Relaxed surfaces of OPb2Se (P4/nmm)

Miller indices refer to the conventional cell with roughly a = 4.1 Å, c = 12.2 Å. A slab's termination, or an adsorbate's site, needn't be the most stable one. Unless it was free, the lattice is the bulk crystal's, which may come from another functional.

A (001) slab (2 O, 4 Pb and 2 Se atoms), relaxed in r2SCAN with the first 3 atoms held:
8
Lattice="4.2048 0 0 0 4.2048 0 0 0 23.259" pbc="T T F"
Se 1.051 1.051 10.006
Pb 3.154 3.154 10.49
Pb 1.051 1.051 13.844
Pb 1.051 1.051 7.221
Se 3.154 3.154 7.679
O 3.154 1.051 14.948
O 1.051 3.154 14.948
Pb 3.154 3.154 16.049

A (103) slab (8 O, 16 Pb and 8 Se atoms), relaxed in r2SCAN:
32
Lattice="4.2048 0 0 0 17.5436 0 0 0 25.2113" pbc="T T F"
Pb 1.051 1.897 6.024
Se 3.154 2.963 7.567
Se 1.051 17.071 7.583
O 3.154 9.992 7.841
Pb 3.154 7.803 8.284
Pb 1.051 10.707 8.461
Pb 3.154 15.546 9.015
O 1.051 8.596 9.09
Pb 1.051 1.517 9.593
O 3.154 7.421 10.596
Se 1.051 14.023 10.88
Se 3.154 17.482 11.025
Pb 3.154 5.203 11.096
Pb 1.051 8.198 11.344
O 1.051 5.974 11.821
Pb 3.154 12.457 12.344
Pb 1.051 15.987 12.867
O 3.154 4.925 13.39
Pb 3.154 2.702 13.867
Pb 1.051 5.697 14.115
Se 1.051 10.961 14.187
Se 3.154 14.42 14.331
O 1.051 3.479 14.616
Pb 3.154 9.383 15.618
O 3.154 2.304 16.121
Pb 1.051 12.897 16.196
Pb 3.154 0.192 16.75
Pb 1.051 3.097 16.927
O 1.051 0.907 17.37
Se 1.051 7.936 17.644
Se 3.154 11.372 17.629
Pb 3.154 9.003 19.187
